Relaxed crystal structures

Sb4SiS8 (F-43m), relaxed in r2SCAN+rVV10:
{"group": "F-43m", "cell": {"a": 10.977}, "sites": [["Si", "4a", 0, 0, 0], ["Sb", "16e", 0.3806, 0.3806, 0.3806], ["S", "16e", 0.1119, 0.1119, 0.1119], ["S", "16e", 0.6172, 0.6172, 0.6172]]}
